Relaxed surfaces of Ti8C3N2 (R-3m)

Miller indices refer to the conventional cell with roughly a = 6.0 Å, c = 14.8 Å. A slab's termination, or an adsorbate's site, needn't be the most stable one. Unless it was free, the lattice is the bulk crystal's, which may come from another functional.

A (01-12) slab (9 C, 6 N and 24 Ti atoms), relaxed in r2SCAN with the first 13 atoms held:
39
Lattice="6.0087 0 0 0 6.0566 0 0 0 25.447" pbc="T T F"
C 4.434 1.514 11.649
Ti 3.002 3.028 11.647
Ti 5.889 3.028 11.615
C 4.434 4.542 11.649
Ti 2.979 0 11.683
Ti 5.867 0 11.651
Ti 4.377 1.478 13.732
Ti 4.377 4.579 13.732
C 2.908 0 13.782
N 5.913 0 13.782
Ti 1.439 1.478 13.832
N 2.908 3.028 13.782
Ti 1.439 4.579 13.832
C 1.473 1.507 7.297
C 1.473 4.55 7.297
Ti 2.868 0 7.426
Ti 0.057 3.028 7.44
Ti 0.043 0 7.524
Ti 2.89 3.028 7.522
N 5.966 0 9.546
Ti 1.432 1.541 9.493
N 2.955 3.028 9.541
C 5.963 3.028 9.525
Ti 1.432 4.516 9.493
Ti 4.497 1.552 9.559
Ti 4.497 4.505 9.559
Ti 2.814 0 15.895
Ti 5.957 0 15.895
C 1.377 1.52 15.916
Ti 2.816 3.028 15.895
C 1.377 4.537 15.916
Ti 5.917 3.028 15.97
Ti 1.325 1.571 17.967
Ti 4.439 1.577 17.951
Ti 1.325 4.486 17.967
Ti 4.439 4.48 17.951
N 5.837 0 18.092
N 2.9 3.028 18.095
C 5.886 3.028 18.157

A (0001) slab (18 C, 12 N and 48 Ti atoms), relaxed in r2SCAN:
78
Lattice="6.0566 0 0 0 10.4903 0 0 0 29.3592" pbc="T T F"
N 0 0.014 7.563
Ti 1.442 0.83 8.577
Ti 4.615 0.83 8.577
Ti 0 3.497 8.611
Ti 3.028 8.719 8.611
Ti 0 8.85 8.562
Ti 3.028 3.39 8.691
Ti 1.447 6.161 8.701
Ti 4.61 6.161 8.701
C 1.522 4.361 9.738
C 4.535 4.361 9.738
C 3.028 6.99 9.75
C 0 1.741 9.784
N 3.028 1.745 9.826
N 0 6.992 9.844
C 1.519 9.618 9.772
C 4.538 9.618 9.772
Ti 3.028 5.24 10.925
Ti 3.028 10.45 10.948
Ti 1.468 2.64 10.973
Ti 4.589 2.64 10.973
Ti 0 5.166 10.986
Ti 1.554 7.896 10.969
Ti 4.503 7.896 10.969
Ti 0 10.484 10.994
N 0 3.484 12.25
N 3.028 8.751 12.237
Ti 3.028 1.75 13.529
Ti 0 1.791 13.521
Ti 1.479 4.345 13.515
Ti 4.578 4.345 13.515
Ti 0 6.991 13.515
Ti 3.028 7.036 13.503
Ti 1.55 9.602 13.506
Ti 4.506 9.602 13.506
N 0 0 14.68
C 3.028 0 14.68
C 1.513 2.622 14.69
C 4.543 2.622 14.69
C 0 5.245 14.68
N 3.028 5.245 14.68
C 1.513 7.868 14.669
C 4.543 7.868 14.669
Ti 0 3.499 15.844
Ti 1.479 6.146 15.844
Ti 4.578 6.146 15.844
Ti 0 8.699 15.838
Ti 3.028 8.74 15.831
Ti 1.55 0.889 15.854
Ti 4.506 0.889 15.854
Ti 3.028 3.455 15.856
N 3.028 1.739 17.122
N 0 7.007 17.109
Ti 0 0.007 18.365
Ti 3.028 0.04 18.412
Ti 1.554 2.594 18.391
Ti 4.503 2.594 18.391
Ti 3.028 5.25 18.434
Ti 0 5.324 18.373
Ti 1.468 7.85 18.387
Ti 4.589 7.85 18.387
N 0 3.498 19.516
N 3.028 8.745 19.533
C 1.519 0.872 19.588
C 4.538 0.872 19.588
C 3.028 3.501 19.609
C 1.522 6.129 19.621
C 4.535 6.129 19.621
C 0 8.749 19.576
Ti 3.028 1.771 20.748
Ti 1.447 4.329 20.658
Ti 4.61 4.329 20.658
Ti 0 6.993 20.748
Ti 3.028 7.1 20.668
Ti 0 1.64 20.797
Ti 1.442 9.66 20.782
Ti 4.615 9.66 20.782
N 0 10.476 21.796

A (01-15) slab (15 C, 10 N and 40 Ti atoms), relaxed in r2SCAN with the first 26 atoms held:
65
Lattice="6.0566 0 0 3.0283 10.0149 0 0 0 28.1077" pbc="T T F"
Ti 4.579 9.505 11.77
Ti 7.534 9.505 11.77
Ti 3.028 4.535 11.879
Ti 6.057 4.57 11.857
N 3.028 0.858 12.468
C 4.542 5.865 12.468
C 7.571 5.865 12.468
Ti 3.028 7.161 13.08
Ti 6.057 7.196 13.058
Ti 1.551 2.226 13.167
Ti 4.506 2.226 13.167
C 3.028 3.576 13.748
N 6.057 3.576 13.748
Ti 1.551 4.927 14.329
Ti 4.506 4.927 14.329
Ti 3.028 9.971 14.438
Ti 6.057 10.007 14.416
C 1.514 1.287 15.028
C 4.542 1.287 15.028
N 3.028 6.294 15.028
Ti 3.028 2.618 15.617
Ti 6.057 2.582 15.639
Ti 4.506 7.662 15.726
Ti 7.607 7.662 15.726
C 3.028 9.013 16.307
N 6.057 9.013 16.307
N 6.057 0.229 7.546
Ti 1.433 1.425 8.106
Ti 4.623 1.425 8.106
N 3.028 2.82 8.646
C 6.057 2.802 8.597
Ti 3.028 9.214 9.206
Ti 1.455 4.023 9.348
Ti 4.601 4.023 9.348
Ti 6.057 9.155 9.322
C 1.517 0.443 9.91
C 4.54 0.443 9.91
N 6.057 5.434 9.852
Ti 3.028 1.744 10.564
Ti 6.057 1.822 10.573
Ti 4.588 6.775 10.595
Ti 7.525 6.775 10.595
C 6.057 8.147 11.144
N 3.028 8.157 11.166
Ti 1.481 0.355 16.886
Ti 4.576 0.355 16.886
Ti 3.028 5.451 16.974
Ti 6.057 5.427 17.052
N 6.057 1.717 17.569
C 4.546 6.762 17.659
C 7.567 6.762 17.659
Ti 6.057 8.126 18.116
Ti 3.028 8.088 18.184
Ti 1.476 3.067 18.251
Ti 4.58 3.067 18.251
N 3.028 4.405 18.831
C 6.057 4.444 18.92
Ti 6.057 0.872 19.415
Ti 4.5 5.689 19.446
Ti 7.613 5.689 19.446
Ti 3.028 0.812 19.538
C 1.521 2.063 20.201
C 4.535 2.063 20.201
Ti 3.028 3.416 20.612
Ti 6.057 3.39 20.702
